Relaxed structures: In0.3125Al0.6875N/Al0.3125Ga0.6875N on GaN(0001)

Each layer is strained to the substrate's lattice, and an alloy is one quasirandom cell.

A superlattice of the two layers (Al24Ga15In9N48), relaxed in r2SCAN:
96
Lattice="6.364 0 0 -3.182 5.5114 0 0 0 31.1548" pbc="T T T"
N -0.016 3.677 0.487
N 1.71 0.978 0.588
N 4.648 0.998 0.563
N 3.191 3.534 0.569
Al 3.169 1.847 1.279
In 0.007 1.843 1.392
In -1.599 4.588 1.416
In 1.594 4.585 1.356
N 3.05 1.92 3.231
N 0.125 1.916 3.547
N 1.593 4.44 3.488
N -1.596 4.582 3.575
Al 1.633 0.93 4.05
In 4.716 0.93 4.079
Al 3.168 3.642 4.08
Al 0.011 3.692 4.126
N 1.757 0.853 5.934
N 3.186 3.653 6.02
N 0.016 3.817 6
N 4.655 0.845 6.18
Al -1.577 4.602 6.609
In 0.053 1.832 6.683
Al 3.178 1.833 6.683
Al 1.596 4.577 6.681
N -1.608 4.603 8.531
N 3.158 1.838 8.564
N 1.593 4.582 8.586
N -0.005 1.821 8.797
Al 1.613 0.907 9.216
Al 4.727 0.914 9.206
Al -0.018 3.695 9.164
Al 3.182 3.659 9.159
N 3.191 3.536 11.038
N -0.034 3.72 10.985
N 1.722 0.967 11.079
N 4.62 0.987 11.099
In 0.003 1.853 11.829
Al 3.154 1.855 11.796
In -1.615 4.594 11.944
In 1.594 4.575 11.876
N 3.037 1.932 13.752
N 0.119 1.929 13.977
N 1.579 4.453 14.006
N -1.595 4.599 14.101
Al 1.598 0.957 14.562
In 4.729 0.955 14.566
Al 0.007 3.672 14.631
Al 3.16 3.656 14.577
N 1.572 0.917 16.469
N 0.008 3.671 16.526
N 3.178 3.695 16.48
N 4.809 0.901 16.673
Al 0.02 1.844 17.129
Al -1.59 4.597 17.065
Al 1.596 4.576 17.132
Ga 3.172 1.842 17.162
N -0.016 1.819 19.009
N -1.587 4.596 18.959
N 1.597 4.619 19.017
N 3.213 1.818 19.089
Al 4.792 0.913 19.625
Ga 0.001 3.672 19.633
Ga 3.192 3.684 19.645
Ga 1.586 0.91 19.656
N 4.818 0.935 21.526
N 1.559 0.932 21.598
N 0.002 3.634 21.58
N 3.191 3.678 21.579
Al -0.003 1.834 22.177
Ga 3.196 1.829 22.179
Ga -1.581 4.589 22.204
Ga 1.591 4.599 22.181
N -0.002 1.841 24.067
N 3.186 1.834 24.129
N -1.585 4.589 24.143
N 1.587 4.592 24.124
Ga 1.581 0.924 24.744
Ga 4.785 0.919 24.746
Ga 0.005 3.663 24.766
Ga 3.179 3.676 24.755
N 1.55 0.903 26.693
N 4.813 0.898 26.688
N 0.003 3.668 26.732
N 3.177 3.714 26.702
Al -0.004 1.828 27.292
Ga 3.184 1.832 27.27
Al -1.596 4.596 27.267
Al 1.594 4.6 27.288
N -1.604 4.602 29.145
N -0.04 1.802 29.181
N 3.214 1.814 29.199
N 1.598 4.645 29.18
Ga 1.597 0.921 29.81
Al 4.76 0.927 29.821
Ga -0.007 3.675 29.751
Ga 3.184 3.665 29.798

A superlattice of the two layers (Al24Ga17In7N48), relaxed in r2SCAN:
96
Lattice="6.364 0 0 -3.182 5.5114 0 0 0 31.1548" pbc="T T T"
N 0.133 1.912 0.675
N 3.066 1.921 0.693
N 1.606 4.444 0.697
N -1.592 4.586 0.775
Al 1.612 0.923 1.32
Al 0.018 3.683 1.331
In 4.772 0.914 1.355
Al 3.177 3.668 1.365
N 1.724 0.848 3.213
N 0.011 3.815 3.231
N 3.18 3.67 3.308
N 4.655 0.845 3.46
Al 3.165 1.83 3.946
Al -1.578 4.6 3.892
In 0.04 1.846 3.982
Al 1.585 4.577 3.962
N 3.154 1.832 5.847
N -1.602 4.596 5.827
N 1.584 4.576 5.878
N -0.007 1.819 6.097
Al 3.18 3.654 6.447
Al 1.611 0.904 6.517
Al 4.724 0.911 6.504
Al -0.019 3.688 6.481
N 3.192 3.531 8.333
N -0.029 3.708 8.311
N 1.718 0.965 8.391
N 4.628 0.985 8.409
Al 3.158 1.854 9.104
In 0.005 1.847 9.181
In 1.604 4.572 9.193
In -1.62 4.587 9.257
N 3.047 1.936 11.069
N 1.598 4.45 11.329
N 0.126 1.925 11.358
N -1.599 4.592 11.42
Al 1.63 0.946 11.895
In 4.719 0.945 11.916
Al 3.167 3.649 11.934
Al 0.014 3.697 11.961
N 1.756 0.868 13.794
N 0.02 3.824 13.839
N 3.187 3.659 13.886
N 4.658 0.856 14.025
Al -1.569 4.609 14.459
Al 1.593 4.588 14.536
In 0.051 1.849 14.551
Al 3.184 1.837 14.557
N -1.59 4.602 16.387
N 3.202 1.819 16.463
N 1.589 4.622 16.451
N -0.031 1.819 16.662
Al 4.753 0.906 17.121
Ga -0.007 3.699 17.135
Ga 3.186 3.679 17.086
Ga 1.606 0.903 17.15
N 4.789 0.928 19.028
N 3.183 3.675 19.044
N 1.564 0.927 19.099
N -0.007 3.648 19.087
Al -0.013 1.832 19.656
Ga 3.186 1.835 19.695
Ga -1.595 4.588 19.713
Ga 1.588 4.596 19.69
N -0.006 1.837 21.566
N 1.589 4.59 21.642
N 3.182 1.838 21.651
N -1.593 4.588 21.66
Ga 1.576 0.925 22.266
Ga 4.783 0.92 22.268
Ga 0.001 3.659 22.277
Ga 3.176 3.674 22.291
N 1.553 0.903 24.23
N 4.814 0.898 24.224
N 3.179 3.71 24.248
N 0.005 3.667 24.251
Al -0.002 1.834 24.827
Ga 3.188 1.828 24.83
Al -1.586 4.593 24.804
Al 1.589 4.597 24.826
N -0.035 1.815 26.721
N -1.581 4.596 26.689
N 1.589 4.64 26.726
N 3.222 1.81 26.783
Ga 3.191 3.684 27.339
Ga 1.585 0.912 27.364
Al 4.787 0.917 27.38
Ga 0 3.672 27.354
N 1.559 0.928 29.318
N 4.822 0.94 29.3
N -0.001 3.638 29.309
N 3.199 3.684 29.277
Al 0.022 1.848 29.93
Ga 3.177 1.851 29.907
Ga 1.602 4.575 29.914
Ga -1.587 4.589 29.956
